Relaxed surfaces of HfGeSc2Se6 (R-3)

Miller indices refer to the conventional cell with roughly a = 6.6 Å, c = 19.1 Å. A slab's termination, or an adsorbate's site, needn't be the most stable one. Unless it was free, the lattice is the bulk crystal's, which may come from another functional.

A (0001) slab (4 Ge, 4 Hf, 8 Sc and 24 Se atoms), relaxed in r2SCAN:
40
Lattice="6.6646 0 0 0 11.5434 0 0 0 28.2207" pbc="T T F"
Ge 6.63 0.006 7.929
Se 2.278 3.777 9.237
Se 5.588 5.819 9.231
Se 2.189 7.666 9.201
Se 2.131 0.047 9.271
Se 5.507 1.824 9.307
Se 5.616 9.654 9.276
Sc 3.266 9.559 10.647
Sc 0.049 3.886 10.665
Sc 3.366 5.761 10.711
Hf 0.091 7.577 10.745
Hf 3.235 2.015 10.871
Sc 6.628 11.526 11.098
Se 4.488 7.724 12.247
Se 4.468 3.818 12.275
Se 1.137 5.776 12.31
Se 4.305 11.515 12.344
Se 1.116 1.979 12.401
Se 1.137 9.524 12.381
Ge 3.346 9.513 13.976
Ge 6.65 3.955 14.244
Se 2.195 3.943 15.839
Se 2.216 11.488 15.82
Se 5.692 1.952 15.877
Se 2.195 7.692 15.911
Se 5.529 9.649 15.946
Se 5.509 5.744 15.973
Sc 3.369 1.941 17.123
Hf 0.098 11.453 17.349
Hf 3.241 5.89 17.476
Sc 6.631 7.706 17.509
Sc 0.066 3.908 17.574
Sc 3.284 9.581 17.556
Se 4.49 0.1 18.913
Se 1.202 1.877 18.95
Se 4.381 3.813 18.944
Se 1.144 5.801 19.02
Se 4.409 7.649 18.99
Se 1.054 9.69 18.984
Ge 3.367 1.918 20.292

A (2-1-16) slab (5 Ge, 5 Hf, 10 Sc and 30 Se atoms), relaxed in r2SCAN:
50
Lattice="10.1449 0 0 -4.3782 10.6809 0 0 0 25.094" pbc="T T F"
Se 6.408 0.465 7.494
Se 5.293 4.109 7.53
Se 3.696 7.909 7.606
Se 1.78 2.991 7.882
Sc 3.035 5.385 7.885
Se 0.444 6.292 7.89
Ge -3.424 8.927 8.12
Sc 4.131 1.753 8.162
Hf 1.286 8.737 8.287
Se -1.117 9.882 8.322
Ge 0.734 4.4 9.697
Se 8.226 3.366 9.761
Se 5.425 10.433 9.848
Se 6.848 6.97 9.855
Sc 7.312 0.899 9.965
Hf 5.825 4.456 10.109
Sc 4.315 7.932 10.314
Se 3.361 5.448 10.502
Se 4.847 1.993 10.612
Se 1.863 9.004 10.711
Se 0.949 2.442 12.208
Se -0.451 6.016 12.386
Se -1.925 9.666 12.393
Hf 0 0 12.547
Ge 5.072 0 12.547
Sc 8.62 3.553 12.49
Sc -2.853 7.128 12.604
Se 7.691 1.014 12.701
Se 6.218 4.665 12.708
Se 4.818 8.239 12.886
Se 3.904 1.677 14.383
Se 0.92 8.688 14.482
Se 2.405 5.233 14.592
Sc 1.452 2.749 14.78
Hf -0.059 6.225 14.985
Sc -1.546 9.781 15.129
Se 0.341 0.248 15.246
Se -1.081 3.71 15.239
Se -2.46 7.315 15.333
Ge 5.033 6.281 15.397
Se 6.883 0.799 16.772
Hf 4.48 1.944 16.807
Sc 1.636 8.928 16.932
Ge 9.191 1.754 16.974
Se 5.322 4.389 17.204
Sc 2.732 5.296 17.209
Se 3.987 7.69 17.212
Se 2.071 2.771 17.488
Se 0.473 6.572 17.564
Se -0.641 10.216 17.6

A (2-1-13) slab (8 Ge, 8 Hf, 16 Sc and 48 Se atoms), relaxed in r2SCAN:
80
Lattice="11.5434 0 0 -3.8478 14.8055 0 0 0 26.9024" pbc="T T F"
Ge 7.542 5.74 7.81
Se 5.691 10.312 8.104
Se 1.79 10.341 8.311
Se -1.748 10.392 8.309
Se 0.182 3.273 8.444
Se 3.739 3.252 8.469
Se 7.627 3.41 8.612
Sc -0.025 8.442 8.897
Sc 1.904 1.298 9.105
Se 2.085 6.877 9.099
Hf 3.864 8.909 9.102
Sc 7.653 8.991 9.131
Se 7.66 0.009 9.205
Se 9.426 6.802 9.225
Sc 9.699 1.765 9.315
Se 5.749 6.888 9.274
Se 0.166 14.525 9.254
Se 7.54 14.505 9.349
Hf 5.689 1.741 9.38
Ge -0.019 11.361 9.888
Ge 1.917 4.245 10.021
Se -0.043 9.105 11.444
Se 3.835 9.249 11.599
Se 1.91 1.839 11.682
Se 7.717 9.21 11.689
Se 9.639 1.865 11.881
Se 5.713 1.967 11.877
Sc 1.924 7.283 11.944
Sc 5.795 7.251 11.946
Sc 3.81 14.658 11.877
Hf 9.587 7.271 12.03
Hf -3.765 14.747 11.994
Sc -0.021 14.742 12.006
Se -1.946 12.915 12.243
Se -0.045 5.505 12.324
Se 3.86 5.466 12.348
Se 7.715 5.459 12.282
Se 1.904 12.909 12.289
Se 5.794 12.92 12.263
Ge 5.72 10.52 13.364
Ge 7.747 2.786 13.538
Se 0.02 0.397 14.613
Se 7.674 0.386 14.639
Se -1.936 7.84 14.554
Se 1.969 7.801 14.579
Se 5.753 7.846 14.62
Se 3.87 0.391 14.659
Hf 3.88 6.035 14.873
Sc -1.903 13.369 14.897
Hf 1.841 13.364 14.909
Sc 0 6.022 14.958
Sc 7.673 6.055 14.957
Se 7.754 11.339 15.026
Se 3.828 11.44 15.021
Sc 5.809 13.453 15.026
Se 5.75 4.096 15.214
Se 0.014 11.467 15.22
Se 9.632 4.056 15.304
Se 1.967 4.2 15.459
Ge 0.007 9.06 16.882
Ge 1.943 1.944 17.014
Hf 7.778 11.564 17.522
Se 7.718 6.418 17.628
Sc 3.769 11.54 17.587
Se -2.09 13.586 17.648
Se 2.079 13.606 17.553
Se 4.041 6.504 17.677
Se 5.808 13.297 17.698
Sc 5.814 4.314 17.772
Hf 9.603 4.397 17.8
Se -0.162 6.428 17.804
Sc 0.02 12.008 17.798
Sc 1.948 4.863 18.005
Se 5.84 9.895 18.29
Se -1.815 10.053 18.433
Se 1.742 10.033 18.458
Se 3.672 2.913 18.593
Se 0.134 2.965 18.592
Se 7.776 2.993 18.798
Ge 5.925 7.565 19.093

A (4-2-23) slab (7 Ge, 7 Hf, 14 Sc and 42 Se atoms), relaxed in r2SCAN with the first 23 atoms held:
70
Lattice="11.5434 0 0 1.9239 13.6342 0 0 0 26.2377" pbc="T T F"
Sc 7.696 6.55 11.432
Sc 11.543 6.27 11.503
Hf 3.848 6.41 11.467
Se 1.926 8.153 12.105
Se 5.713 8.177 12.199
Se 9.675 8.178 12.204
Ge 7.696 3.205 12.275
Se 7.64 11.866 12.347
Se 3.845 11.891 12.445
Se 11.602 11.867 12.351
Sc 3.848 0.14 13.048
Hf 0 0 13.083
Sc 9.619 13.494 13.118
Se 9.622 1.743 13.721
Se 1.865 1.767 13.815
Se 5.828 1.768 13.819
Ge 5.772 10.429 13.891
Se 3.792 5.456 13.962
Se 7.754 5.457 13.967
Se 11.541 5.481 14.061
Sc 5.772 7.084 14.734
Hf 9.619 7.224 14.699
Sc 1.924 7.364 14.663
Se 3.695 4.228 7.216
Se 7.767 3.999 7.299
Se 11.694 4.242 7.287
Ge 1.987 2.931 8.435
Sc 5.863 5.39 8.407
Sc 1.977 5.953 8.357
Hf 9.523 5.348 8.457
Se 5.812 11.469 8.751
Se 7.758 7.24 8.903
Se 11.368 7.344 8.945
Se 1.768 11.38 8.929
Se 9.716 11.543 8.914
Se 4.062 7.368 9.029
Sc 3.888 12.711 9.963
Hf 7.583 12.737 9.964
Sc 11.593 13.115 9.989
Ge 11.517 10.005 10.107
Se 3.889 0.966 10.567
Se 7.576 1.036 10.633
Se 11.682 1.012 10.66
Se 1.981 4.609 10.675
Se 9.616 4.479 10.853
Se 5.783 4.598 10.905
Se 7.702 8.995 15.416
Se 3.875 9.054 15.519
Se 1.817 12.675 15.606
Se 5.888 12.651 15.648
Se 11.473 8.937 15.676
Se 9.61 12.862 15.819
Ge 1.944 3.715 15.906
Sc 1.888 0.617 16.198
Hf 5.728 0.949 16.152
Sc 9.714 1.019 16.161
Se 11.719 2.379 17.249
Se 7.648 2.464 17.236
Se 3.759 2.264 17.269
Se 9.416 6.075 17.277
Se 5.761 6.156 17.277
Se 2.09 6.143 17.36
Ge 11.464 10.626 17.753
Hf 3.858 8.09 17.855
Sc 7.626 8.171 17.858
Sc 11.536 7.577 17.958
Ge 7.557 4.652 18.411
Se 1.785 9.298 18.984
Se 9.785 9.294 19.041
Se 5.676 9.229 19.169

A (3-1-24) slab (6 Ge, 6 Hf, 12 Sc and 36 Se atoms), relaxed in r2SCAN:
60
Lattice="7.6487 0 0 -1.8416 16.6491 0 0 0 26.4454" pbc="T T F"
Se -0.925 12.597 7.034
Se 2.801 15.89 7.488
Sc 1.082 13.974 7.78
Se 5.657 8.987 7.887
Hf -0.006 10.701 8.439
Se 2.407 11.885 8.364
Se 4.648 5.658 8.486
Ge 1.157 2.318 8.594
Se 1.474 8.466 8.788
Sc -0.638 6.929 8.856
Se 0.418 4.563 9.596
Ge 4.158 7.872 9.683
Se 3.26 2.062 9.88
Sc 5.463 3.58 9.86
Hf 2.765 16.369 9.934
Se 6.896 1.237 10.1
Se 0.58 14.88 10.185
Se -0.383 11.216 10.873
Sc 2.079 12.592 10.887
Se 4.182 14.268 10.932
Se 6.449 7.442 11.362
Sc 1.028 8.957 11.56
Se 3.304 10.385 11.68
Ge -1.009 13.835 12.234
Hf 0.161 5.329 12.321
Se 2.345 6.733 12.309
Se 5.438 3.972 12.368
Se 4.394 0.32 12.784
Sc 6.838 1.588 12.853
Se 1.404 3.084 12.949
Se 1.5 13.244 13.496
Sc 3.714 14.74 13.592
Se -1.49 16.008 13.661
Se 0.559 9.595 14.136
Hf 2.743 10.999 14.124
Se 5.114 12.356 14.077
Ge 3.913 2.493 14.211
Se -0.401 5.942 14.765
Sc 1.876 7.371 14.885
Se 4.104 8.886 15.084
Se 6.37 2.06 15.513
Sc 0.825 3.736 15.559
Se 3.286 5.112 15.572
Se 2.324 1.448 16.26
Se 3.656 15.091 16.345
Hf -1.703 16.608 16.511
Sc 5.089 12.748 16.585
Se -0.357 14.266 16.565
Ge 6.394 8.456 16.762
Se 2.485 11.765 16.849
Sc 3.541 9.399 17.589
Se 1.43 7.862 17.658
Ge 1.746 14.01 17.851
Hf 2.91 5.627 18.006
Se 5.905 10.67 17.96
Se 0.496 4.443 18.081
Se 4.895 7.341 18.558
Sc 1.822 2.354 18.666
Se 0.102 0.438 18.957
Se 3.828 3.731 19.411
